Relaxed crystal structures

MnRuO3 (R-3), relaxed in HSE06:
{"group": "R-3", "cell": {"a": 5.154, "c": 14.31}, "sites": [["Mn", "6c", 0, 0, 0.1384], ["Ru", "6c", 0, 0, 0.3405], ["O", "18f", 0.0182, 0.3699, 0.9219]]}

MnRhO3 (R-3), relaxed in r2SCAN+U:
{"group": "R-3", "cell": {"a": 5.17, "c": 13.749}, "sites": [["Mn", "6c", 0, 0, 0.1411], ["Rh", "6c", 0, 0, 0.3436], ["O", "18f", 0.026, 0.3674, 0.9178]]}

NaMnO3 (R-3), relaxed in r2SCAN+U:
{"group": "R-3", "cell": {"a": 4.957, "c": 15.742}, "sites": [["Na", "6c", 0, 0, 0.1432], ["Mn", "6c", 0, 0, 0.3366], ["O", "18f", 0.0058, 0.3953, 0.9323]]}
